Relaxed structures from a DFT study of these cases:
- an O vacancy near the interface of amorphous HfO2 on amorphous InGaZn4O7
- an O vacancy with added F near the interface of amorphous HfO2 on amorphous InGaZn4O7

They can include metastable forms and reference structures, such as a clean host or a free molecule. Learned potentials proposed many of the starting structures, and made any amorphous part.

A periodic cell (FGa11Hf40In11O156Zn44, charge +1), relaxed in r2SCAN:
263
Lattice="11 0 0 0 11 0 0 0 26.5684" pbc="T T T"
O 4.36 8.576 0.187
O 10.931 7.09 0.545
O 2.89 6.443 0.722
In 1.434 2.488 0.828
O 6.755 8.937 0.924
O 9.701 9.471 0.859
Zn 0.161 10.735 1.038
Zn 7.32 7.073 1.095
O 6.164 5.514 1.325
Zn 5.899 1.756 1.413
O 1.183 4.441 1.473
Zn 2.837 8.342 1.486
O 5.15 10.943 1.546
O 1.832 9.93 1.621
In 7.976 10.483 1.586
O 10.846 1.527 2.01
Zn 4.426 5.97 1.988
Zn 3.321 0.043 2.181
Zn 10.156 7.93 2.154
O 7.793 1.398 2.361
O 2.604 1.87 2.47
Zn 5.51 9.087 2.509
O 5.382 3.217 2.559
O 8.894 4.084 2.658
Zn 6.924 4.318 2.688
Ga 9.304 2.323 2.787
O 8.43 7.216 2.762
O 4.226 7.722 2.928
Zn 1.551 5.492 2.952
O 3.363 5.323 3.622
O 0.123 6.565 3.596
O 7.047 9.895 3.577
Zn 1.005 1.696 3.659
In 3.78 3.12 3.782
O 10.224 9.194 3.93
O 4.004 10.599 4.044
In 9.064 5.668 4.087
Zn 5.844 0.21 4.374
Zn 8.206 8.595 4.361
O 10.027 1.889 4.516
O 7.107 4.87 4.608
O 2.196 8.344 4.597
Ga 3.597 6.982 4.666
Ga 0.396 7.991 4.749
Zn 10.193 10.943 4.809
O 1.989 3.03 4.938
O 5.156 2.016 5.035
O 1.275 0.256 5.174
Ga 2.752 10.02 5.186
Zn 6.447 3.346 5.489
O 8.301 7.173 5.648
O 5.058 7.35 5.734
O 10.116 4.954 5.794
Zn 1.095 4.689 5.896
Zn 9.617 3.059 6.133
Zn 6.551 6.126 6.087
O 2.446 6.076 6.204
Ga 1.534 1.763 6.332
O 9.095 10.463 6.304
O 6.109 10.812 6.385
O 0.134 7.867 6.558
Zn 5.415 8.97 6.726
Zn 4.793 1.281 6.778
O 7.827 2.426 6.761
O 5.373 4.493 6.87
O 3.328 9.48 6.901
Ga 7.761 0.506 6.991
O 0.441 3.055 7.025
In 9.48 6.566 7.308
O 2.934 1.171 7.354
Zn 3.75 5.325 7.485
Zn 2.015 7.72 7.508
Zn 10.351 9.498 7.452
F 0.16 0.575 7.693
O 7.647 5.54 7.96
O 6.363 8.351 8.348
In 6.611 3.677 8.421
Ga 2.671 10.533 8.406
O 5.273 2.031 8.514
O 1.237 9.319 8.614
O 10.69 5.608 8.73
O 7.69 0.301 8.799
Zn 0.675 3.955 8.764
O 3.425 6.984 8.824
O 9.412 8.369 8.784
O 2.643 4.197 8.872
Zn 3.377 2.42 9.196
Zn 4.651 8.388 9.443
Ga 0.291 1.045 9.516
In 6.761 6.496 9.598
O 4.164 10.272 9.576
Zn 5.74 0.558 9.66
O 2.079 0.845 9.779
In 7.725 9.367 9.808
O 10.691 2.689 9.861
O 5.337 4.953 9.998
In 10.964 9.005 10.338
O 10.121 10.942 10.326
O 7.372 3.182 10.418
In 3.278 5.574 10.443
Zn 8.238 1.401 10.456
Ga 10.294 5.992 10.459
O 8.444 6.185 10.878
O 6.064 8.038 10.852
O 4.092 2.132 11.032
O 0.613 7.16 10.995
O 6.902 0.008 11.125
Zn 5.572 3.419 11.357
In 3.339 0.023 11.522
O 8.975 8.923 11.505
Zn 8.421 4.339 11.644
O 10.421 4.636 11.731
Zn 10.753 2.716 11.825
O 1.582 9.83 11.857
O 2.293 4.627 12.066
O 3.718 6.94 12.066
Zn 2.08 8 12.174
Zn 9.425 10.689 12.237
O 9.082 1.643 12.293
Zn 2.746 2.699 12.391
Zn 8.31 7.443 12.56
Ga 5.175 7.98 12.576
O 4.704 9.769 12.579
O 1.016 1.851 12.96
Zn 6.369 10.808 12.969
Zn 0.568 5.484 13.09
O 5.136 4.048 13.158
O 3.697 0.967 13.445
O 6.557 7.049 13.406
O 8.176 4.134 13.557
Zn 3.477 5.138 13.616
Zn 1.041 10.909 13.698
O 6.533 1.646 13.788
O 1.388 7.154 13.756
Ga 8.261 2.305 13.874
O 9.554 6.694 13.881
O 10.215 10.006 13.863
Zn 6.475 5.113 13.975
Zn 10.746 8.157 14.336
O 7.168 9.599 14.275
O 2.943 3.231 14.386
O 10.923 4.288 14.627
Zn 4.068 10.284 14.596
Hf 4.795 2.257 14.681
O 4.52 8.224 14.701
O 2.173 9.74 14.855
Hf 1.133 2.719 14.994
O 9.313 1.541 15.175
Hf 9.271 5.282 15.341
O 3.091 5.775 15.43
Hf 2.578 7.735 15.41
Hf 8.745 10.342 15.367
Hf 6.506 7.86 15.526
O 0.985 0.878 15.599
O 7.255 5.91 15.609
O 4.754 0.697 16.005
O 5.091 3.784 16.029
O 8.467 8.359 16.108
O 8.19 3.77 16.219
O 0.645 7.941 16.15
O 7.53 0.469 16.539
O 10.254 10.006 16.609
O 1.828 3.335 16.812
Hf 1.31 10.288 16.866
O 5.357 6.567 17.008
O 5.869 9.105 17.007
Hf 3.378 4.661 17.126
O 9.806 6.032 17.127
Hf 8.724 2.078 17.218
O 2.903 8.788 17.173
Hf 6.588 4.713 17.371
Hf 10.095 8.037 17.462
Hf 5.835 0.073 17.661
O 1.936 0.708 18.082
O 10.235 3.517 18.061
Hf 4.461 7.922 18.189
O 10.137 1.029 18.294
O 7.226 2.852 18.319
O 2.962 6.24 18.335
Hf 0.893 2.31 18.517
O 4.871 4.262 18.497
O 0.331 9.385 18.635
O 7.664 5.803 18.737
O 8.743 8.65 18.921
O 7.471 0.267 19.006
O 4.72 9.875 18.963
O 5.077 1.482 19.209
O 2.294 3.798 19.231
Hf 9.543 5.105 19.187
O 0.268 6.834 19.328
Hf 9.34 10.596 19.559
O 5.607 7.408 19.84
Hf 4.168 3.218 20.085
Hf 1.817 5.66 20.105
Hf 7.18 1.966 20.309
Hf 7.636 7.68 20.301
O 8.624 3.616 20.375
Hf 1.043 8.752 20.375
O 0.602 1.982 20.515
O 2.369 10.296 20.547
Hf 4.331 10.953 20.555
O 10.917 4.661 20.744
O 2.715 7.551 20.661
O 8.954 1.097 20.85
O 8.948 6.385 20.942
O 5.877 3.395 21.11
O 10.849 10.317 21.051
O 3.307 1.654 21.175
O 3.562 4.991 21.201
O 8.318 9.494 21.288
O 6.136 0.497 21.436
Hf 9.981 2.718 21.567
Hf 4.661 7.346 21.68
Hf 1.559 0.696 21.825
O 4.672 9.419 21.894
O 10.928 7.956 22.068
O 6.676 7.963 22.174
O 1.382 5.907 22.332
Hf 10.191 5.87 22.472
O 7.837 2.503 22.679
O 5.722 5.854 22.666
Hf 6.544 10.018 22.728
Hf 9.842 9.836 22.835
O 10.818 1.12 22.943
O 1.717 3.234 22.959
Hf 6.521 4.034 22.974
O 1.64 9.69 22.986
Hf 2.945 4.654 23.149
O 10.279 3.908 23.205
O 8.252 5.452 23.446
O 3.551 7.245 23.387
Hf 1.523 7.69 23.451
O 4.604 3.443 23.635
O 8.246 10.844 23.577
O 2.347 0.97 23.772
O 8.814 8.22 23.777
Hf 7.074 7.042 24.098
O 5.695 0.553 24.241
Hf 0.516 2.434 24.471
O 10.953 6.679 24.492
O 6.014 8.853 24.528
Hf 7.733 1.476 24.659
O 10.767 9.633 24.714
Hf 4.04 1.849 24.854
Zn 9.104 4.103 24.89
O 2.462 5.628 24.893
O 7.153 3.543 24.98
Hf 1.82 10.401 24.972
O 9.522 2.051 25.107
O 5.564 6.09 25.281
O 2.128 8.385 25.287
Hf 3.875 7.129 25.503
O 2.367 2.877 25.584
Hf 9.827 8.067 25.63
O 10.948 4.062 25.734
O 3.631 10.984 25.776
O 8.167 6.969 25.909
O 0.802 0.831 26.048
Hf 5.528 10.146 26.079
O 7.239 0.381 26.345
Zn 5.876 4.366 26.268
O 5.078 2.57 26.384
Hf 1.035 5.609 26.359

A periodic cell (FGa11Hf40In11O156Zn44, charge +1), relaxed in HSE06:
263
Lattice="11 0 0 0 11 0 0 0 26.5684" pbc="T T T"
O 4.369 8.565 0.167
O 10.934 7.083 0.538
O 2.887 6.442 0.711
In 1.454 2.488 0.82
O 6.756 8.925 0.93
O 9.706 9.468 0.87
Zn 0.167 10.742 1.034
Zn 7.328 7.058 1.089
O 6.16 5.504 1.323
Zn 5.911 1.74 1.406
O 1.188 4.436 1.448
Zn 2.848 8.345 1.467
O 5.15 10.931 1.529
O 1.844 9.935 1.597
In 7.973 10.467 1.575
O 10.871 1.541 1.999
Zn 4.427 5.982 1.988
Zn 3.324 0.052 2.18
Zn 10.161 7.917 2.157
O 7.83 1.379 2.32
O 2.617 1.882 2.458
Zn 5.512 9.091 2.513
O 5.399 3.187 2.567
O 8.894 4.072 2.671
Zn 6.92 4.314 2.694
Ga 9.318 2.316 2.77
O 8.441 7.195 2.765
Zn 1.562 5.492 2.922
O 4.216 7.727 2.926
O 3.371 5.313 3.606
O 0.135 6.551 3.604
O 7.048 9.892 3.577
Zn 1.018 1.703 3.653
In 3.795 3.111 3.776
O 10.231 9.179 3.947
O 3.994 10.6 4.045
In 9.061 5.653 4.089
Zn 8.215 8.581 4.348
Zn 5.829 0.176 4.418
O 10.034 1.883 4.497
O 7.108 4.863 4.61
O 2.193 8.345 4.612
Ga 3.588 6.975 4.665
Ga 0.4 7.973 4.757
Zn 10.199 10.94 4.814
O 2.007 3.02 4.925
O 5.154 2.025 5.047
O 1.282 0.264 5.17
Ga 2.747 10.02 5.19
Zn 6.454 3.346 5.52
O 8.305 7.16 5.651
O 5.046 7.35 5.73
O 10.108 4.944 5.787
Zn 1.095 4.679 5.875
Zn 9.626 3.04 6.123
Zn 6.542 6.13 6.069
O 2.442 6.062 6.163
Ga 1.554 1.766 6.324
O 9.087 10.481 6.303
O 6.093 10.804 6.414
O 0.127 7.859 6.565
Zn 4.797 1.298 6.794
O 7.832 2.418 6.769
Zn 5.351 8.94 6.82
O 5.385 4.502 6.894
O 3.308 9.495 6.908
Ga 7.747 0.503 6.998
O 0.459 3.058 7.012
In 9.473 6.546 7.3
O 2.939 1.17 7.355
Zn 10.317 9.484 7.437
Zn 3.756 5.366 7.473
Zn 2.01 7.729 7.513
F 0.159 0.586 7.689
O 7.65 5.55 7.991
In 6.602 3.706 8.448
O 6.277 8.344 8.437
Ga 2.676 10.536 8.426
O 5.279 2.051 8.536
O 1.228 9.338 8.628
O 10.688 5.624 8.727
O 7.675 0.285 8.801
Zn 0.675 3.97 8.75
O 3.419 6.966 8.755
O 9.376 8.382 8.78
O 2.641 4.212 8.906
Zn 3.378 2.433 9.202
Ga 0.306 1.057 9.501
Zn 5.743 0.532 9.633
In 6.776 6.532 9.61
O 4.153 10.27 9.618
Zn 4.582 8.342 9.675
O 2.089 0.864 9.77
In 7.71 9.381 9.84
O 10.712 2.698 9.857
O 5.355 5.001 10.036
In 10.914 9.03 10.299
O 10.125 10.977 10.318
O 7.372 3.202 10.427
In 3.295 5.612 10.421
Zn 8.235 1.417 10.457
Ga 10.302 6.02 10.452
O 8.465 6.185 10.878
O 6.25 8.087 10.937
O 0.584 7.22 10.98
O 6.913 0.05 11.128
O 4.065 2.18 11.055
Zn 5.563 3.441 11.369
In 3.35 0.071 11.541
O 9.012 8.953 11.503
Zn 8.463 4.351 11.635
O 3.756 7.374 11.564
O 10.482 4.665 11.717
Zn 10.753 2.729 11.814
O 1.574 9.947 11.902
Zn 2.049 8.086 12.116
O 2.434 4.772 12.154
Zn 9.468 10.713 12.236
O 9.093 1.666 12.301
Zn 2.753 2.766 12.415
Zn 8.293 7.466 12.534
Ga 5.19 8.052 12.583
O 4.739 9.846 12.615
O 1.03 1.927 12.974
Zn 6.406 10.851 12.974
Zn 0.603 5.518 13.092
O 5.157 4.046 13.203
O 6.536 7.05 13.41
O 3.712 1.014 13.458
O 8.209 4.15 13.551
O 1.448 7.202 13.711
Zn 1.059 10.93 13.705
O 6.56 1.665 13.826
Zn 3.507 5.026 13.812
Ga 8.282 2.327 13.882
O 9.554 6.718 13.879
O 10.218 10.03 13.877
Zn 6.518 5.125 13.964
Zn 10.758 8.171 14.309
O 7.183 9.602 14.276
O 2.937 3.211 14.44
O 10.942 4.329 14.633
O 4.505 8.172 14.622
Zn 4.072 10.309 14.589
Hf 4.811 2.254 14.706
O 2.2 9.767 14.892
Hf 1.106 2.724 15.012
O 9.324 1.568 15.188
Hf 9.282 5.307 15.346
Hf 2.577 7.75 15.403
Hf 8.751 10.347 15.377
O 3.047 5.786 15.52
Hf 6.516 7.865 15.511
O 0.973 0.879 15.594
O 7.269 5.921 15.612
O 4.771 0.697 16.013
O 5.063 3.796 16.058
O 0.638 7.951 16.12
O 8.469 8.369 16.113
O 8.195 3.791 16.224
O 7.547 0.476 16.549
O 10.257 10.01 16.617
O 1.801 3.332 16.828
Hf 1.312 10.292 16.867
O 5.38 6.58 17.005
O 5.845 9.117 16.966
O 9.818 6.043 17.14
Hf 8.734 2.096 17.219
Hf 3.357 4.644 17.2
O 2.905 8.765 17.175
Hf 6.585 4.718 17.37
Hf 10.099 8.049 17.456
Hf 5.85 0.072 17.665
O 1.933 0.714 18.075
O 10.234 3.515 18.057
Hf 4.479 7.922 18.181
O 10.134 1.035 18.301
O 7.226 2.846 18.313
O 2.995 6.246 18.392
Hf 0.887 2.306 18.524
O 4.883 4.258 18.521
O 0.339 9.381 18.627
O 7.665 5.796 18.741
O 8.754 8.643 18.921
O 7.473 0.255 19.014
O 4.741 9.869 18.958
O 5.085 1.473 19.213
O 2.317 3.804 19.21
Hf 9.533 5.092 19.197
O 0.309 6.853 19.36
Hf 9.343 10.592 19.562
O 5.615 7.417 19.846
Hf 4.177 3.208 20.102
Hf 1.828 5.661 20.131
Hf 7.184 1.955 20.307
Hf 7.647 7.677 20.304
O 8.633 3.601 20.368
Hf 1.045 8.74 20.372
O 0.61 1.98 20.519
O 2.38 10.286 20.549
Hf 4.34 10.942 20.552
O 10.921 4.657 20.735
O 2.705 7.542 20.725
O 8.958 1.09 20.847
O 8.96 6.377 20.935
O 10.854 10.305 21.046
O 5.887 3.381 21.113
O 3.314 1.638 21.169
O 3.559 4.959 21.216
O 8.332 9.485 21.284
O 6.138 0.49 21.433
Hf 9.983 2.704 21.57
Hf 4.677 7.35 21.688
Hf 1.565 0.685 21.823
O 4.687 9.415 21.896
O 10.939 7.945 22.069
O 6.689 7.961 22.173
O 1.383 5.883 22.343
Hf 10.199 5.862 22.47
O 7.844 2.498 22.675
O 5.741 5.852 22.661
Hf 6.555 10.016 22.729
Hf 9.856 9.82 22.836
O 10.828 1.114 22.936
O 1.721 3.213 22.963
Hf 6.531 4.03 22.973
O 1.628 9.686 22.984
O 10.284 3.903 23.192
Hf 2.944 4.631 23.158
O 8.263 5.449 23.443
O 3.565 7.228 23.39
Hf 1.541 7.68 23.434
O 4.612 3.439 23.634
O 8.26 10.835 23.57
O 2.358 0.953 23.765
O 8.83 8.214 23.776
Hf 7.088 7.04 24.097
O 5.713 0.546 24.233
Hf 0.523 2.42 24.472
O 10.969 6.68 24.487
O 6.037 8.852 24.519
Hf 7.74 1.463 24.653
O 10.773 9.631 24.72
Hf 4.05 1.836 24.849
Zn 9.114 4.086 24.878
O 2.471 5.617 24.892
O 7.16 3.532 24.968
Hf 1.829 10.393 24.964
O 9.527 2.047 25.099
O 5.575 6.089 25.275
O 2.14 8.376 25.266
Hf 3.879 7.115 25.497
O 2.381 2.863 25.578
Hf 9.84 8.064 25.627
O 10.962 4.055 25.717
O 3.647 10.973 25.752
O 8.18 6.971 25.904
O 0.818 0.831 26.038
Hf 5.538 10.133 26.077
O 7.25 0.358 26.33
Zn 5.883 4.359 26.258
Hf 1.036 5.606 26.344
O 5.091 2.556 26.371
